Relaxed point defects in Ca3Mg2Cu2P4 (P-3m1)

Each is one defect in a periodic cell, named by the atoms that it adds and removes. Nearby atoms may have rearranged, and its site needn't be the most stable one. Unless it was free, the lattice is the bulk crystal's, which may come from another functional.

One interstitial Cu atom (Ca21Cu15Mg14P28, charge -1), loosely relaxed in r2SCAN:
78
Lattice="8.2085 7.1088 0 -2.0521 10.6631 0 0 0 14.8267" pbc="T T T"
P 0.002 2.378 1.916
Cu 0.014 4.741 1.947
Cu 4.112 4.725 1.94
P 2.057 5.922 1.94
P 6.154 5.919 1.919
Cu 2.076 8.279 1.943
Cu 6.16 8.295 1.925
P 0.01 9.474 1.918
P 4.109 9.479 1.929
Cu 0.027 11.842 1.917
Cu 4.114 11.843 1.948
P 2.058 13.029 1.924
P 6.155 13.029 1.925
Cu 6.168 15.378 1.93
Ca -2.046 10.663 3.74
Ca 2.048 3.544 3.874
Ca 0.007 7.136 3.885
Ca 4.13 7.101 3.877
Ca 2.07 10.656 3.882
Ca 6.154 10.685 3.883
Ca 4.108 14.215 3.895
P 6.207 8.273 5.644
P -0.039 11.813 5.646
P 6.154 15.466 5.634
P 4.047 4.693 5.681
P -0.02 4.805 5.676
P 2.134 8.29 5.685
P 4.107 11.861 5.681
Mg 0.007 2.502 6.529
Mg 2.045 5.926 6.5
Mg 6.032 5.857 6.526
Mg 0.116 9.398 6.531
Mg 4.189 9.478 6.492
Mg 2.005 12.972 6.493
Mg 6.127 13.11 6.492
Cu -2.049 10.648 6.603
Mg 6.29 8.22 8.335
Mg -0.125 11.77 8.338
Mg 4.106 11.854 8.341
Mg 6.15 15.556 8.341
Mg 4.045 4.666 8.371
Mg -0.038 4.813 8.379
Mg 2.143 8.285 8.381
P 4.19 9.469 9.123
P 2.003 12.961 9.122
P 6.117 13.113 9.129
P 0.001 2.462 9.214
P 2.046 5.917 9.154
P 6.051 5.871 9.202
P 0.09 9.425 9.205
Ca 2.042 3.553 10.929
Ca -0.002 7.106 10.934
Ca 4.097 7.115 10.935
Ca 8.202 7.111 10.917
Ca 2.062 10.647 10.925
Ca 6.152 10.683 10.919
Ca 4.068 14.21 10.926
Cu -0.015 2.382 12.856
P -0.002 4.747 12.892
P 4.096 4.737 12.897
Cu 2.042 5.932 12.862
Cu 6.14 5.93 12.859
P 2.054 8.295 12.892
P 6.156 8.295 12.878
Cu -0.012 9.486 12.857
Cu 4.097 9.491 12.865
P -0.006 11.845 12.877
P 4.099 11.852 12.871
Cu 2.033 13.036 12.865
Cu 6.139 13.046 12.861
P 6.151 15.406 12.876
Ca 2.048 3.561 14.81
Ca 0.004 7.108 14.811
Ca 4.102 7.107 14.811
Ca 8.208 7.108 14.794
Ca 2.06 10.659 14.808
Ca 6.156 10.67 14.809
Ca 4.1 14.212 14.811

One interstitial Cu atom (Ca21Cu15Mg14P28, atomic moments summing to 0.3 μB), relaxed in r2SCAN:
78
Lattice="8.2085 7.1088 0 -2.0521 10.6631 0 0 0 14.8267" pbc="T T T"
P 0.002 2.38 1.912
Cu 0.014 4.741 1.938
Cu 4.11 4.724 1.934
P 2.056 5.923 1.939
P 6.152 5.918 1.914
Cu 2.076 8.28 1.936
Cu 6.157 8.295 1.912
P 0.012 9.474 1.913
P 4.109 9.479 1.935
Cu 0.029 11.844 1.908
Cu 4.115 11.842 1.942
P 2.056 13.03 1.934
P 6.156 13.031 1.934
Cu 6.168 15.376 1.914
Ca -2.046 10.663 3.684
Ca 2.039 3.547 3.861
Ca 0.012 7.132 3.865
Ca 4.128 7.094 3.862
Ca 2.069 10.653 3.868
Ca 6.16 10.679 3.869
Ca 4.101 14.214 3.875
P 4.049 4.682 5.672
P -0.028 4.812 5.673
P 2.139 8.285 5.675
P 6.222 8.259 5.666
P -0.062 11.806 5.668
P 4.106 11.855 5.681
P 6.157 15.48 5.662
Mg 0 2.519 6.533
Mg 6.02 5.848 6.532
Mg 2.047 5.925 6.497
Mg 0.133 9.395 6.534
Mg 4.183 9.478 6.501
Cu -2.049 10.65 6.476
Mg 2.008 12.972 6.502
Mg 6.123 13.103 6.502
Mg 4.052 4.675 8.38
Mg -0.03 4.81 8.383
Mg 6.249 8.243 8.353
Mg 2.133 8.284 8.384
Mg -0.09 11.795 8.354
Mg 4.106 11.852 8.352
Mg 6.154 15.51 8.355
P 4.171 9.474 9.14
P 2.013 12.975 9.139
P 6.126 13.096 9.144
P -0.001 2.444 9.198
P 2.049 5.922 9.16
P 6.079 5.886 9.191
P 0.067 9.44 9.193
Ca 2.041 3.553 10.947
Ca -0.004 7.113 10.949
Ca 8.202 7.112 10.943
Ca 2.06 10.651 10.941
Ca 6.154 10.682 10.938
Ca 4.076 14.212 10.941
Ca 4.101 7.111 10.95
Cu -0.014 2.383 12.865
P -0.003 4.746 12.889
P 4.098 4.735 12.891
Cu 2.042 5.933 12.868
Cu 6.14 5.93 12.866
P 2.055 8.295 12.889
P 6.156 8.295 12.879
Cu -0.01 9.487 12.866
Cu 4.098 9.491 12.87
P -0.005 11.846 12.879
P 4.1 11.851 12.878
Cu 2.035 13.036 12.87
Cu 6.14 13.046 12.867
P 6.151 15.405 12.877
Ca -0.001 0 14.788
Ca 2.05 3.561 14.808
Ca 0.006 7.107 14.808
Ca 4.1 7.106 14.809
Ca 2.061 10.66 14.808
Ca 6.156 10.672 14.809
Ca 4.098 14.212 14.81

One interstitial Cu atom (Ca48Cu33Mg32P64, charge +1), relaxed in r2SCAN:
177
Lattice="0 0 14.8267 16.417 0 0 8.2085 14.2175 0" pbc="T T T"
Cu 2.073 1.191 1.901
Cu 6.162 1.181 1.944
Cu 10.263 1.18 1.944
Cu 14.351 1.19 1.902
P 4.105 2.368 1.948
P 8.209 2.367 1.942
P 12.312 2.367 1.948
P 16.416 2.38 1.908
Cu 4.109 4.737 1.944
Cu 12.316 4.736 1.944
Cu 16.421 4.747 1.929
P 6.156 5.922 1.941
P 10.261 5.922 1.941
P 14.364 5.923 1.936
P 18.47 5.923 1.936
Cu 6.159 8.288 1.944
Cu 10.265 8.288 1.944
Cu 14.367 8.289 1.936
Cu 18.474 8.289 1.936
P 8.208 9.475 1.948
P 12.314 9.475 1.936
P 16.417 9.476 1.926
P 20.52 9.474 1.936
Cu 8.212 11.825 1.901
Cu 12.325 11.839 1.93
Cu 16.42 11.845 1.936
Cu 20.515 11.838 1.929
P 10.271 13.024 1.907
P 14.366 13.03 1.936
P 18.467 13.03 1.936
P 22.562 13.024 1.907
Cu 8.213 4.735 1.952
Ca 0.002 0 3.625
Ca 6.155 3.552 3.88
Ca 10.265 3.551 3.88
Ca 14.377 3.569 3.858
Ca 18.459 3.569 3.858
Ca 4.105 7.108 3.875
Ca 8.21 7.112 3.88
Ca 12.315 7.108 3.875
Ca 16.419 7.131 3.866
Ca 18.45 10.65 3.867
Ca 10.281 10.664 3.858
Ca 14.387 10.65 3.866
Ca 22.556 10.664 3.858
Ca 12.322 14.2 3.858
Ca 16.418 14.215 3.875
Ca 20.515 14.199 3.859
P 1.981 1.141 5.71
P 14.438 1.14 5.71
P 6.135 1.187 5.672
P 10.284 1.187 5.672
P 4.097 4.718 5.672
P 8.21 4.739 5.665
P 12.322 4.717 5.672
P 16.417 4.801 5.654
P 6.172 8.311 5.672
P 10.248 8.311 5.672
P 14.366 8.292 5.67
P 18.47 8.292 5.67
P 12.37 11.815 5.654
P 16.418 11.847 5.67
P 20.466 11.815 5.655
P 8.209 11.931 5.709
Cu 8.212 14.213 6.332
Mg 4.08 2.355 6.505
Mg 8.209 2.369 6.47
Mg 12.338 2.355 6.505
Mg 16.417 2.535 6.53
Mg 6.156 5.925 6.47
Mg 10.263 5.925 6.47
Mg 14.349 5.934 6.483
Mg 18.487 5.934 6.483
Mg 8.21 9.508 6.505
Mg 12.315 9.458 6.483
Mg 16.418 9.478 6.478
Mg 20.521 9.458 6.483
Mg 10.409 12.948 6.53
Mg 22.428 12.948 6.53
Mg 14.384 13.042 6.483
Mg 18.452 13.042 6.483
Mg 6.153 1.191 8.345
Mg 10.261 1.19 8.345
Mg 4.107 4.735 8.345
Mg 8.208 4.74 8.334
Mg 12.308 4.735 8.345
Mg 6.161 8.293 8.345
Mg 10.254 8.294 8.345
Mg 14.368 8.296 8.345
Mg 18.464 8.296 8.345
Mg 16.416 11.843 8.346
Mg 2.032 1.174 8.386
Mg 14.382 1.174 8.387
Mg 16.416 4.799 8.376
Mg 12.365 11.818 8.377
Mg 20.467 11.818 8.376
Mg 8.208 11.871 8.386
P 4.094 2.366 9.149
P 8.207 2.372 9.139
P 12.32 2.366 9.15
P 6.156 5.924 9.139
P 10.259 5.925 9.139
P 8.208 9.49 9.15
P 16.417 9.479 9.148
P 16.415 2.404 9.165
P 14.352 5.933 9.153
P 18.48 5.933 9.153
P 12.313 9.465 9.153
P 20.519 9.465 9.153
P 10.29 13.017 9.164
P 14.377 13.04 9.153
P 18.455 13.04 9.153
P 22.542 13.016 9.164
Ca 4.116 0.002 10.948
Ca 8.207 0.006 10.941
Ca 12.298 0.002 10.948
Ca 6.158 3.558 10.936
Ca 10.255 3.558 10.936
Ca 14.356 3.567 10.948
Ca 18.474 3.567 10.948
Ca 4.107 7.108 10.941
Ca 8.207 7.106 10.936
Ca 12.307 7.108 10.941
Ca 16.415 7.118 10.948
Ca 10.266 10.653 10.948
Ca 14.37 10.66 10.948
Ca 18.461 10.66 10.948
Ca 22.565 10.653 10.948
Ca 16.415 0.001 10.961
P 2.055 1.19 12.874
P 6.159 1.191 12.878
P 10.258 1.19 12.878
P 14.362 1.189 12.873
Cu 4.105 2.378 12.868
Cu 8.205 2.377 12.871
Cu 12.305 2.376 12.868
Cu 16.413 2.381 12.864
P 4.107 4.744 12.878
P 8.208 4.742 12.877
P 12.309 4.743 12.878
P 16.417 4.748 12.878
Cu 6.155 5.928 12.871
Cu 10.254 5.927 12.871
Cu 14.359 5.933 12.869
Cu 18.467 5.933 12.869
P 6.157 8.294 12.878
P 10.26 8.293 12.878
P 14.365 8.297 12.88
P 18.469 8.297 12.88
Cu 8.204 9.478 12.868
Cu 12.312 9.479 12.869
Cu 16.413 9.483 12.874
Cu 20.514 9.479 12.869
P 8.208 11.848 12.873
P 12.317 11.849 12.878
P 20.517 11.848 12.878
P 16.417 11.851 12.88
Cu 10.262 13.034 12.864
Cu 14.366 13.037 12.869
Cu 18.46 13.036 12.869
Cu 22.563 13.033 12.865
Ca 0 0 14.774
Ca 4.119 -0.001 14.806
Ca 8.208 0.003 14.819
Ca 12.297 -0.001 14.806
Ca 6.161 3.558 14.823
Ca 10.256 3.557 14.823
Ca 14.358 3.568 14.806
Ca 18.475 3.569 14.806
Ca 4.107 7.108 14.819
Ca 8.208 7.104 14.823
Ca 12.31 7.108 14.819
Ca 16.417 7.112 14.815
Ca 10.269 10.651 14.806
Ca 14.367 10.662 14.815
Ca 18.466 10.662 14.814
Ca 22.565 10.651 14.806
